Relaxed structures from a DFT study of interstitial H near the interface of amorphous Al2O3 on amorphous InGa3Zn2O8

They can include metastable forms and reference structures, such as a clean host or a free molecule. Learned potentials proposed many of the starting structures, and made any amorphous part.

A periodic cell (Al52Ga30HIn10O158Zn20, net moment 1 μB), relaxed in r2SCAN:
271
Lattice="11 0 0 0 11 0 0 0 25.3497" pbc="T T T"
Ga 8.364 3.893 0.214
O 7.875 9.391 0.21
O 0.336 9.914 0.306
In 2.505 3.862 0.461
Zn 7.513 0.319 0.672
Zn 3.637 0.647 0.703
O 5.581 7.188 0.724
Ga 5.521 5.203 0.943
Ga 9.613 9.118 0.9
O 8.984 5.494 1.041
Ga 3.466 7.328 1.011
O 5.808 3.189 1.217
O 3.671 5.448 1.167
In 0.016 6.186 1.229
O 1.544 7.711 1.208
O 3.041 2.264 1.704
O 8.924 2.905 1.696
O 0.38 1.007 1.779
Zn 10.87 2.874 1.758
O 3.334 10.073 1.765
Zn 1.481 9.639 1.941
O 9.027 10.55 2.128
O 6.318 0.407 2.201
O 0.792 4.468 2.349
O 9.893 7.813 2.29
Zn 8.302 6.511 2.545
Ga 6.077 2.137 2.663
O 6.002 5.484 2.771
O 3.939 7.781 2.83
O 7.226 8.058 2.919
Ga 10.349 0.326 3.159
Zn 8.546 3.862 3.289
Ga 5.651 7.268 3.285
In 7.335 10.034 3.434
Ga 2.892 1.978 3.486
Ga 3.9 9.857 3.497
O 0.401 9.768 3.642
O 4.693 2.551 3.913
Zn 4.737 4.601 3.904
O 0.917 6.737 3.924
O 7.293 2.526 4.043
Ga 10.623 8.038 3.986
Ga 1.29 4.839 4.096
O 2.862 0.309 4.159
O 8.622 5.486 4.198
O 10.058 1.789 4.277
Zn 2.73 7.207 4.346
O 5.497 9.809 4.394
O 1.828 2.958 4.581
O 3.119 5.301 4.729
O 8.619 10.698 4.962
O 3.13 8.896 5.114
Ga 8.383 1.556 5.234
O 5.574 7.209 5.205
Zn 1.667 10.243 5.182
Ga 5.6 2.59 5.618
O 5.849 4.421 5.601
O 9.81 7.875 5.612
Zn 0.017 2.697 5.706
O 0.535 4.638 5.816
In 7.46 5.808 5.929
Ga 4.903 8.908 6.018
O 6.799 1.353 6.318
Zn 4.63 6.016 6.425
O 9.082 2.747 6.642
In 2.467 3.874 6.588
Zn 10.646 6.208 6.581
O 0.465 10.211 6.646
H 9.066 3.769 6.723
In 9.047 9.532 6.685
O 4.118 2.511 6.753
O 4.647 10.521 7.007
O 6.951 9.117 7.115
O 9.039 5.325 7.201
O 1.032 2.402 7.438
O 1.221 6.99 7.456
Ga 6.429 10.875 7.497
O 6.22 6.121 7.68
Zn 1.424 0.494 7.771
O 3.596 5.16 7.792
O 4.187 8.072 7.752
Ga 0.774 8.689 7.775
O 8.59 0.152 8.132
Ga 4.396 1.91 8.458
O 10.03 8.804 8.459
In 7.94 2.248 8.555
Ga 3.84 9.829 8.607
Zn 2.788 6.748 8.742
O 6.062 1.189 8.821
O 1.987 9.524 8.829
O 3.108 0.707 8.874
Ga 5.351 4.848 8.929
In 6.08 7.848 8.895
O 7.026 4.035 9.116
Zn 8.65 5.181 9.121
Ga 0.305 2.723 9.156
O 9.598 3.231 9.532
O 0.162 0.832 9.623
O 4.405 3.31 9.651
O 5.436 9.717 9.664
O 1.538 3.942 9.81
Ga 9.487 10.925 9.809
O 7.764 7.243 9.95
O 4.791 6.319 9.987
Ga 9.478 7.892 9.958
O 10.062 6.182 10.186
Zn 1.844 0.038 10.34
Zn 6.235 0.253 10.632
O 8.161 1.027 10.607
O 2.018 6.935 10.619
Ga 3.004 3.345 10.824
O 9.752 9.463 10.999
In 0.663 5.377 11.174
O 2.927 9.807 11.302
O 2.376 1.728 11.481
In 9.13 2.616 11.685
Zn 7.782 6.287 11.739
Ga 4.394 6.356 11.791
Ga 2.149 8.293 11.891
O 5.254 1.042 12.103
O 10.971 3.528 12.085
O 3.489 4.663 12.052
O 8.185 4.471 12.165
O 6.044 6.921 12.41
Zn 3.611 0.166 12.511
O 10.249 1.045 12.817
Ga 1.022 1.544 12.783
Ga 9.827 9.118 12.866
O 3.456 7.483 12.976
O 8.483 7.833 12.956
O 0.599 8.345 13.004
O 0.621 5.663 13.286
Ga 6.159 1.877 13.429
O 1.924 0.053 13.502
Ga 6.73 8.247 13.546
O 8.006 2.122 13.642
O 5.966 3.689 13.694
Zn 4.078 4.121 13.773
O 6.578 10.045 13.785
Al 0.144 4.072 13.854
Al 7.815 4.094 13.851
O 1.367 2.789 14.037
Al 0.699 7.074 14.278
O 9.7 10.026 14.459
Ga 9.433 0.948 14.589
O 9.526 4.031 14.607
O 7.492 5.615 14.807
Al 3.738 7.517 14.813
O 4.197 5.716 15.011
O 5.52 1.369 15.144
O 5.768 7.624 15.098
O 3.385 9.318 15.095
Al 2.015 10.485 15.139
O 2.092 6.83 15.276
O 10.341 7.294 15.346
Al 6.486 10.852 15.323
O 3.307 3.441 15.528
Al 5.87 5.801 15.632
Al 8.781 6.503 15.734
Al 1.507 2.52 15.815
O 8.077 0.382 15.928
O 10.562 1.916 15.887
O 0.84 4.311 15.861
Al 2.54 5.152 15.86
Al 9.969 9.007 15.964
O 2.328 0.96 16.051
O 8.283 8.225 16.101
O 0.701 9.669 16.05
Al 4.816 2.712 16.182
Al 9.851 3.58 16.386
O 5.843 4.142 16.497
O 5.765 9.815 16.527
Al 6.613 8.225 16.749
Al 4.098 9.373 16.736
O 9.039 5.202 16.944
O 8.151 2.889 16.967
O 4.101 7.66 17.023
O 6.724 6.386 17.191
Al 7.368 4.441 17.373
Al 8.043 1.228 17.488
O 2.648 5.318 17.607
O 4.387 1.965 17.681
O 2.96 10.212 17.666
O 1.63 2.59 17.77
Al 1.206 9.642 17.779
Al 2.765 1.042 17.921
O 10.27 9.139 18.121
O 10.41 3.494 18.2
Al 2.939 6.989 18.158
O 1.482 7.977 18.247
O 6.618 0.634 18.345
Al 1.282 4.355 18.356
O 9.449 0.842 18.495
Al 0.014 1.827 18.537
O 6.931 8.558 18.475
O 0.987 0.236 18.587
O 0.214 5.753 18.602
Al 7.336 6.856 18.941
Al 9.554 5.08 18.958
Al 10.839 7.459 18.969
O 7.599 4.797 19.096
O 9.083 6.887 19.095
Al 5.221 1.577 19.228
Al 6.469 10.082 19.393
Al 9.55 10.274 19.358
O 3.479 0.958 19.687
O 4.817 9.371 19.667
O 3.551 6.811 19.785
O 6.055 2.927 20.147
O 1.983 4.261 20.078
O 6.055 6.46 20.108
O 8.055 10.098 20.237
O 0.569 1.924 20.253
Al 1.089 0.177 20.483
Al 6.241 4.716 20.535
O 5.801 0.479 20.64
Al 5.002 7.85 20.65
O 2.198 9.761 20.601
O 9.882 4.72 20.683
O 0.273 7.52 20.692
Al 3.875 10.492 20.689
Al 3.036 5.51 20.834
O 10.538 10.354 20.786
Al 1.407 3.047 21.256
O 4.464 4.617 21.407
Al 6.665 1.828 21.496
Al 0.134 5.847 21.548
Al 1.823 8.169 21.54
O 6.345 8.603 21.634
O 1.891 6.265 21.938
O 3.685 8.21 21.896
Al 7.711 9.585 21.904
O 8.349 2.355 21.97
O 7.284 4.891 22.04
Al 8.969 4.217 22.147
O 1.112 0.432 22.285
O 2.786 2.469 22.268
O 0.507 3.987 22.408
O 4.013 10.943 22.501
Al 10.73 10.199 22.603
Al 4.226 3.413 22.687
O 9.201 9.068 22.728
O 9.871 6.038 22.79
O 7.211 0.119 22.863
O 5.716 2.468 22.863
O 0.929 8.857 23.046
Al 2.584 0.845 23.058
O 5.087 6.396 23.441
Al 8.561 1.391 23.472
Al 6.663 5.781 23.45
Al 4.299 7.919 23.494
Al 5.481 10.809 23.528
Al 9.332 7.484 23.563
O 10.052 0.488 23.9
O 9.336 3.74 23.937
Al 0.1 3.976 24.086
O 7.66 7.124 24.064
O 5.464 9.153 24.161
O 4.112 3.486 24.453
O 2.189 0.595 24.721
O 2.976 8.028 24.653
Al 5.771 2.601 24.781
O 6.694 4.582 24.823
Al 1.159 8.409 24.787
O 5.221 0.855 24.926
O 7.613 1.946 24.881
O 0.999 5.172 24.998
O 10.371 7.735 24.984
O 0.557 2.619 25.133
Al 6.651 8.206 25.086
Al 0.48 0.771 25.268

A periodic cell (Al52Ga30HIn10O158Zn20, charge -1), relaxed in r2SCAN:
271
Lattice="11 0 0 0 11 0 0 0 25.3497" pbc="T T T"
Ga 8.364 3.892 0.215
O 7.883 9.387 0.195
O 0.335 9.905 0.285
In 2.499 3.865 0.46
Zn 7.571 0.332 0.692
Zn 3.631 0.652 0.709
O 5.582 7.184 0.71
Ga 5.523 5.199 0.944
Ga 9.613 9.107 0.895
O 8.98 5.494 1.024
Ga 3.456 7.327 1.013
O 5.794 3.184 1.207
O 3.673 5.449 1.159
In 0.01 6.178 1.224
O 1.536 7.711 1.207
O 3.021 2.265 1.7
O 8.935 2.886 1.667
O 0.383 0.983 1.77
Zn 10.883 2.856 1.764
O 3.334 10.066 1.752
Zn 1.473 9.669 1.933
O 9.031 10.553 2.101
O 6.321 0.391 2.179
O 0.802 4.465 2.333
O 9.888 7.801 2.282
Ga 6.074 2.123 2.649
Zn 8.303 6.455 2.571
O 6.01 5.487 2.765
O 3.941 7.779 2.819
O 7.248 8.04 2.921
Ga 10.328 0.341 3.17
Ga 5.655 7.273 3.272
Zn 8.648 3.736 3.356
In 7.346 10.028 3.431
Ga 2.874 1.985 3.488
Ga 3.903 9.854 3.486
O 0.4 9.781 3.638
O 4.68 2.545 3.89
Zn 4.742 4.588 3.893
O 0.916 6.734 3.939
O 7.274 2.487 4.035
Ga 10.632 8.051 3.963
O 2.867 0.308 4.144
Ga 1.291 4.821 4.089
O 10.036 1.879 4.188
O 8.666 5.417 4.208
Zn 2.738 7.199 4.345
O 5.504 9.792 4.378
O 1.807 2.961 4.585
O 3.121 5.294 4.715
O 8.705 10.693 4.909
O 3.139 8.893 5.105
O 5.568 7.193 5.187
Zn 1.679 10.243 5.18
Ga 8.39 1.537 5.255
Ga 5.601 2.548 5.59
O 5.848 4.39 5.591
O 9.815 7.869 5.594
Zn 10.88 2.765 5.769
O 0.526 4.665 5.816
In 7.45 5.786 5.874
Ga 4.916 8.899 6.011
O 6.756 1.261 6.26
Zn 4.644 5.986 6.406
Zn 10.756 6.308 6.491
O 9.039 2.696 6.578
In 2.466 3.855 6.577
O 4.115 2.487 6.734
In 9.058 9.534 6.677
O 0.515 10.221 6.676
H 9.254 4.437 6.994
O 4.639 10.504 7.013
O 6.952 9.096 7.085
O 9.119 5.38 7.261
O 1.016 2.435 7.445
O 1.281 7.019 7.471
Ga 6.428 10.851 7.515
O 6.273 6.107 7.643
Zn 1.45 0.549 7.745
O 4.218 8.056 7.748
O 3.627 5.137 7.785
Ga 0.812 8.714 7.813
O 8.575 0.112 8.143
Ga 4.411 1.9 8.441
In 7.98 2.273 8.41
O 10.047 8.774 8.445
Ga 3.854 9.814 8.612
Zn 2.856 6.76 8.719
O 6.091 1.21 8.799
O 3.108 0.706 8.874
Ga 5.379 4.831 8.909
In 6.123 7.837 8.869
O 2.027 9.471 8.918
O 7.057 4.03 9.113
Ga 0.314 2.732 9.176
Zn 8.652 5.174 9.265
O 9.593 3.237 9.51
O 0.166 0.839 9.642
O 5.472 9.72 9.643
O 4.436 3.293 9.65
O 1.578 3.942 9.801
Ga 9.483 10.93 9.812
O 7.806 7.181 9.938
O 4.843 6.309 9.962
Ga 9.508 7.888 9.961
O 10.143 6.196 10.187
Zn 1.848 0.033 10.339
Zn 6.253 0.28 10.612
O 8.163 1.003 10.631
O 2.18 6.931 10.676
Ga 3.038 3.335 10.817
O 9.765 9.456 11.006
In 0.76 5.404 11.145
O 2.945 9.844 11.351
O 2.386 1.747 11.52
In 9.094 2.608 11.642
Ga 4.325 6.397 11.741
Zn 7.733 6.302 11.767
Ga 2.167 8.334 11.931
O 10.958 3.527 11.989
O 3.474 4.676 12.046
O 5.263 1.07 12.094
O 8.209 4.491 12.178
O 5.995 6.958 12.388
Zn 3.617 0.216 12.529
O 10.251 1.097 12.848
Ga 1.029 1.573 12.813
Ga 9.814 9.107 12.867
O 3.447 7.494 13.019
O 8.452 7.841 12.967
O 0.599 8.34 13.016
O 0.605 5.655 13.277
Ga 6.158 1.894 13.427
O 1.923 0.092 13.534
Ga 6.691 8.266 13.534
O 8.003 2.146 13.658
O 5.968 3.709 13.692
Al 0.044 4.063 13.694
Zn 4.087 4.161 13.765
O 6.558 10.062 13.788
Al 7.815 4.096 13.857
O 1.277 2.865 14.081
Al 0.698 7.06 14.28
O 9.699 10.029 14.455
Ga 9.432 0.957 14.598
O 9.545 4.05 14.619
O 7.494 5.617 14.81
Al 3.73 7.516 14.843
O 4.202 5.721 15.036
O 5.514 1.382 15.144
O 5.77 7.629 15.104
O 3.368 9.322 15.111
Al 2.007 10.496 15.159
O 2.08 6.801 15.29
O 10.336 7.292 15.341
Al 6.479 10.866 15.326
O 3.298 3.443 15.515
Al 5.876 5.804 15.638
Al 8.777 6.506 15.742
O 8.074 0.384 15.929
O 10.553 1.915 15.912
Al 1.468 2.525 15.852
Al 2.559 5.141 15.897
Al 9.966 9.008 15.957
O 2.316 0.975 16.06
O 0.869 4.293 16.134
O 8.286 8.229 16.111
O 0.69 9.675 16.062
Al 4.804 2.718 16.182
Al 9.873 3.589 16.408
O 5.841 4.142 16.5
O 5.761 9.823 16.527
Al 6.612 8.232 16.748
Al 4.094 9.387 16.744
O 9.034 5.2 16.947
O 8.15 2.887 16.961
O 4.097 7.673 17.021
O 6.725 6.391 17.191
Al 7.368 4.432 17.375
Al 8.044 1.228 17.491
O 2.708 5.328 17.639
O 4.381 1.966 17.682
O 2.947 10.219 17.669
O 1.621 2.547 17.822
Al 1.195 9.639 17.793
Al 2.757 1.045 17.938
O 10.266 9.128 18.131
O 10.378 3.478 18.234
Al 1.252 4.363 18.246
Al 2.949 7 18.171
O 1.483 7.974 18.25
O 6.615 0.632 18.342
O 9.441 0.834 18.505
O 6.925 8.559 18.475
O 0.966 0.217 18.615
Al 0.006 1.823 18.573
O 0.196 5.758 18.576
Al 7.33 6.856 18.943
Al 9.55 5.075 18.967
Al 10.833 7.452 18.97
O 7.591 4.794 19.096
O 9.073 6.883 19.108
Al 5.219 1.571 19.227
Al 6.465 10.081 19.4
Al 9.55 10.267 19.366
O 3.483 0.949 19.69
O 4.812 9.367 19.665
O 3.549 6.83 19.801
O 1.95 4.273 20.044
O 6.054 2.921 20.14
O 6.046 6.457 20.104
O 8.052 10.093 20.239
O 0.55 1.905 20.286
Al 1.076 0.162 20.502
Al 6.231 4.712 20.53
O 5.804 0.474 20.635
O 2.191 9.749 20.599
O 9.877 4.716 20.688
O 0.276 7.503 20.691
Al 4.997 7.847 20.657
Al 3.867 10.48 20.693
Al 3.02 5.498 20.806
O 10.527 10.339 20.801
Al 1.403 3.062 21.233
O 4.45 4.607 21.382
Al 6.661 1.824 21.494
Al 1.825 8.157 21.543
Al 0.14 5.832 21.554
O 6.346 8.601 21.625
O 1.9 6.259 21.935
O 3.686 8.228 21.903
Al 7.708 9.584 21.907
O 8.342 2.353 21.962
O 7.275 4.889 22.034
Al 8.958 4.217 22.146
O 1.113 0.403 22.3
O 2.776 2.466 22.25
O 0.517 3.996 22.404
O 4.012 10.946 22.496
Al 10.725 10.184 22.617
Al 4.214 3.413 22.675
O 9.194 9.059 22.732
O 9.866 6.03 22.788
O 7.204 0.119 22.858
O 5.708 2.475 22.851
O 0.922 8.836 23.044
Al 2.583 0.847 23.059
Al 6.655 5.776 23.448
O 5.079 6.389 23.413
Al 8.558 1.395 23.468
Al 4.298 7.914 23.497
Al 5.475 10.808 23.532
Al 9.327 7.474 23.564
O 10.042 0.484 23.895
O 9.333 3.728 23.926
Al 0.097 3.969 24.08
O 7.652 7.12 24.055
O 5.465 9.149 24.157
O 4.101 3.49 24.439
O 2.189 0.595 24.72
O 2.973 8.02 24.651
Al 5.761 2.601 24.774
O 6.689 4.577 24.816
Al 1.156 8.398 24.788
O 5.195 0.865 24.911
O 7.601 1.94 24.87
O 0.993 5.17 24.987
O 10.369 7.724 24.979
O 0.554 2.612 25.121
Al 6.655 8.207 25.086
Al 0.479 0.766 25.263

A periodic cell (Al52Ga30HIn10O158Zn20, charge +1), relaxed in HSE06:
271
Lattice="11 0 0 0 11 0 0 0 25.3497" pbc="T T T"
Ga 8.351 3.895 0.222
O 7.843 9.348 0.223
O 0.261 9.887 0.277
In 2.53 3.883 0.376
Zn 7.468 0.275 0.674
Zn 3.581 0.684 0.662
O 5.643 7.183 0.784
Ga 5.537 5.225 0.941
Ga 9.561 9.075 0.919
Ga 3.377 7.304 0.992
O 3.676 5.45 1.115
O 5.777 3.168 1.198
O 8.899 5.46 1.174
In 10.919 6.167 1.195
O 1.469 7.692 1.193
O 8.987 2.842 1.61
O 0.337 0.984 1.725
O 2.941 2.308 1.673
Zn 10.939 2.878 1.653
O 3.266 10.142 1.76
Zn 1.431 9.693 1.877
O 6.28 0.346 2.212
O 8.966 10.508 2.153
O 9.859 7.773 2.321
O 0.674 4.51 2.382
Ga 6.046 2.092 2.619
O 3.882 7.81 2.742
O 5.975 5.481 2.789
Zn 8.279 6.411 2.787
Ga 10.277 0.372 3.105
O 7.232 7.99 3.145
Ga 5.586 7.277 3.229
Zn 8.671 3.695 3.262
Ga 2.802 2.011 3.451
Ga 3.832 9.895 3.467
In 7.281 9.999 3.491
O 0.364 9.835 3.592
O 4.635 2.52 3.856
O 7.277 2.46 3.948
Zn 4.752 4.56 3.905
Ga 10.685 8.097 3.938
Ga 1.243 4.817 4.096
O 0.922 6.742 4.073
O 2.842 0.364 4.16
O 10.003 1.8 4.277
O 8.684 5.237 4.346
Zn 2.822 7.129 4.327
O 5.403 9.779 4.398
O 1.722 2.935 4.585
O 3.076 5.176 4.676
O 2.946 8.928 5.023
O 8.603 10.675 4.982
O 5.075 7.213 5.085
Zn 1.578 10.326 5.125
Ga 8.303 1.526 5.212
Ga 5.447 2.419 5.56
O 5.857 4.227 5.628
O 9.967 8.016 5.611
Zn 10.822 2.788 5.78
O 0.521 4.664 5.866
Ga 4.61 8.848 5.946
O 6.649 1.169 6.138
In 7.765 4.912 6.191
Zn 4.853 5.894 6.399
Zn 10.893 6.445 6.382
O 8.783 2.867 6.501
In 2.467 3.868 6.534
O 4.024 2.409 6.747
In 9.154 9.603 6.73
O 0.595 10.277 6.736
O 4.56 10.419 7.002
O 7.143 9.175 7.27
H 9.897 4.652 7.417
Ga 6.326 10.803 7.381
O 0.98 2.464 7.464
O 9.392 5.472 7.477
O 1.386 7.061 7.47
O 6.432 6.02 7.57
O 3.708 5.085 7.731
Zn 1.521 0.597 7.787
O 4.279 8.019 7.761
Ga 0.892 8.741 7.828
O 8.92 0.262 8.124
Ga 4.458 1.89 8.452
In 8.067 2.203 8.498
O 10.134 8.761 8.452
O 6.145 1.145 8.708
Zn 2.94 6.705 8.695
Ga 3.902 9.75 8.679
In 6.23 7.806 8.779
O 3.173 0.695 8.887
Ga 5.455 4.81 8.898
O 7.143 3.999 8.994
O 2.086 9.465 8.963
Ga 0.397 2.735 9.249
Zn 8.724 5.162 9.433
O 9.673 3.243 9.525
O 4.515 3.277 9.643
O 5.521 9.667 9.642
O 0.289 0.873 9.729
O 1.648 3.943 9.85
Ga 9.611 10.977 9.848
O 4.94 6.283 9.915
O 7.873 7.148 9.904
Ga 9.561 7.891 9.955
O 10.217 6.241 10.325
Zn 1.974 0.043 10.386
Zn 6.298 0.244 10.582
O 8.231 1.051 10.578
O 2.31 6.882 10.706
Ga 3.121 3.32 10.838
O 9.779 9.474 10.987
In 0.828 5.389 11.228
O 3.034 9.802 11.362
O 2.463 1.736 11.521
In 9.184 2.616 11.708
Ga 4.334 6.408 11.696
Zn 7.743 6.34 11.802
O 3.567 4.662 12.029
Ga 2.224 8.314 11.955
O 5.332 1.044 12.066
O 0.003 3.56 12.07
O 8.197 4.487 12.11
O 5.994 7.006 12.343
Zn 3.713 0.149 12.577
O 10.309 1.059 12.81
Ga 1.09 1.522 12.806
O 8.445 7.886 12.932
Ga 9.841 9.102 12.86
O 3.478 7.472 13.037
O 0.616 8.315 12.973
O 0.714 5.646 13.309
Ga 6.205 1.878 13.415
O 1.986 0.042 13.52
Ga 6.681 8.284 13.527
O 8.051 2.125 13.601
O 6.017 3.689 13.667
Al 7.843 4.112 13.816
Zn 4.147 4.175 13.774
O 6.538 10.073 13.784
Al 0.172 4.068 13.853
O 1.383 2.786 14.04
Al 0.733 7.069 14.285
O 9.722 10.03 14.437
Ga 9.459 0.952 14.579
O 9.544 4.04 14.578
O 7.512 5.633 14.77
Al 3.755 7.512 14.865
O 4.22 5.72 15.038
O 5.532 1.386 15.119
O 5.79 7.629 15.095
O 3.41 9.32 15.111
Al 2.046 10.483 15.165
O 2.103 6.827 15.308
O 10.34 7.297 15.3
Al 6.483 10.865 15.328
O 3.325 3.449 15.511
Al 5.9 5.806 15.626
Al 8.784 6.51 15.73
Al 1.514 2.524 15.817
O 8.082 0.395 15.901
O 10.568 1.921 15.864
O 0.847 4.303 15.856
Al 2.553 5.141 15.865
Al 9.986 9.005 15.943
O 0.712 9.663 16.039
O 2.336 0.969 16.052
O 8.308 8.234 16.097
Al 4.825 2.72 16.173
Al 9.867 3.582 16.372
O 5.871 4.141 16.474
O 5.778 9.815 16.529
Al 6.64 8.23 16.739
Al 4.114 9.368 16.755
O 9.051 5.197 16.92
O 8.172 2.887 16.955
O 4.098 7.652 17.009
O 6.756 6.389 17.166
Al 7.389 4.433 17.358
Al 8.056 1.226 17.471
O 2.646 5.306 17.61
O 2.954 10.211 17.648
O 4.398 1.963 17.665
O 1.632 2.585 17.765
Al 1.204 9.636 17.774
Al 2.771 1.043 17.915
Al 2.932 6.979 18.146
O 10.278 9.133 18.106
O 10.419 3.491 18.189
O 1.482 7.972 18.239
O 6.63 0.634 18.33
Al 1.277 4.347 18.353
O 9.458 0.832 18.474
Al 0.018 1.821 18.529
O 6.927 8.546 18.468
O 0.989 0.23 18.58
O 0.214 5.746 18.604
Al 7.339 6.845 18.929
Al 9.556 5.077 18.951
Al 10.839 7.454 18.958
O 7.598 4.798 19.078
O 9.085 6.88 19.076
Al 5.23 1.57 19.209
Al 9.549 10.266 19.337
Al 6.469 10.078 19.381
O 4.814 9.369 19.649
O 3.494 0.952 19.664
O 3.551 6.804 19.77
O 6.049 2.928 20.134
O 1.978 4.253 20.073
O 6.053 6.454 20.094
O 0.568 1.911 20.242
O 8.054 10.088 20.219
Al 1.076 0.162 20.471
Al 6.236 4.714 20.523
O 5.811 0.478 20.621
Al 4.994 7.846 20.631
O 2.196 9.755 20.598
O 9.866 4.711 20.675
O 0.269 7.513 20.679
Al 3.871 10.489 20.667
Al 3.029 5.507 20.822
O 10.53 10.336 20.765
Al 1.396 3.04 21.243
O 4.457 4.619 21.406
Al 6.66 1.833 21.476
Al 0.124 5.839 21.523
Al 1.812 8.156 21.529
O 6.326 8.603 21.616
O 1.877 6.255 21.92
O 3.674 8.182 21.887
Al 7.694 9.577 21.881
O 8.334 2.349 21.98
O 7.266 4.884 22.035
Al 8.956 4.224 22.146
O 1.088 0.41 22.269
O 2.769 2.447 22.251
O 0.493 3.981 22.391
O 4.002 10.931 22.479
Al 4.219 3.381 22.649
Al 10.71 10.179 22.578
O 9.181 9.058 22.707
O 5.706 2.447 22.844
O 9.864 6.035 22.764
O 7.193 0.092 22.856
Al 2.563 0.818 23.033
O 0.896 8.832 23.037
Al 6.644 5.763 23.447
Al 8.518 1.351 23.459
O 5.08 6.405 23.506
Al 9.313 7.476 23.529
Al 4.272 7.916 23.492
Al 5.462 10.795 23.513
O 10.024 0.473 23.869
O 9.316 3.781 23.948
O 7.651 7.105 24.033
Al 0.079 3.96 24.059
O 5.44 9.141 24.159
O 4.106 3.467 24.411
O 2.146 0.548 24.688
O 2.938 8.018 24.651
Al 5.764 2.584 24.76
O 6.684 4.57 24.828
Al 1.105 8.388 24.776
O 5.186 0.846 24.909
O 7.584 1.907 24.869
O 0.959 5.137 25.016
O 10.32 7.698 24.981
O 0.56 2.591 25.066
Al 6.634 8.171 25.058
Al 0.432 0.747 25.206
